Relaxed point defects in HgThN (P21/m)

Each is one defect in a periodic cell, named by the atoms that it adds and removes. Nearby atoms may have rearranged, and its site needn't be the most stable one. Unless it was free, the lattice is the bulk crystal's, which may come from another functional.

One N vacancy (Hg16N15Th16), relaxed in r2SCAN:
47
Lattice="-7.5286 0 -7.8385 0.632 -8.2629 -7.934 -15.0571 -16.5258 -15.6771" pbc="T T T"
Hg -19.407 -21.646 -26.761
Th -17.495 -19.629 -24.71
N -15.438 -23.756 -23.596
N -17.478 -21.692 -23.592
N -15.447 -19.627 -23.58
N -17.525 -17.52 -23.595
N -21.506 -17.507 -23.544
Th -15.431 -21.693 -22.466
Th -15.435 -17.559 -22.467
Th -19.508 -17.647 -22.37
Hg -13.54 -19.6 -20.401
Hg -17.663 -15.493 -20.415
Hg -13.56 -15.493 -20.421
Hg -15.976 -17.54 -18.876
Hg -11.879 -17.525 -18.902
Hg -11.879 -13.461 -18.902
Hg -15.976 -13.446 -18.876
Th -14.133 -15.493 -16.871
Th -9.892 -15.493 -16.911
Th -9.967 -11.357 -16.871
Th -14.05 -11.363 -16.823
N -7.931 -15.493 -15.757
N -9.997 -13.466 -15.756
N -9.949 -9.294 -15.754
N -13.977 -13.479 -15.705
N -12.001 -11.366 -15.687
N -7.919 -11.359 -15.741
N -14.036 -9.297 -15.707
Th -7.906 -13.426 -14.629
Th -11.983 -9.286 -14.573
Th -7.903 -9.293 -14.628
Th -11.979 -13.339 -14.531
Hg -6.012 -11.386 -12.562
Hg -5.929 -7.23 -12.606
Hg -10.075 -11.36 -12.517
Hg -10.02 -7.23 -12.523
Hg -4.35 -9.34 -11.084
Hg -8.422 -9.312 -11.041
Hg -8.422 -5.149 -11.041
Th -6.514 -7.23 -8.996
Th -2.445 -7.23 -9.046
Th -6.521 -3.097 -8.985
N -4.473 -7.23 -7.86
N -6.507 -5.163 -7.868
N -4.473 -3.094 -7.848
Th -4.455 -5.174 -6.734
Hg -2.546 -3.1 -4.679
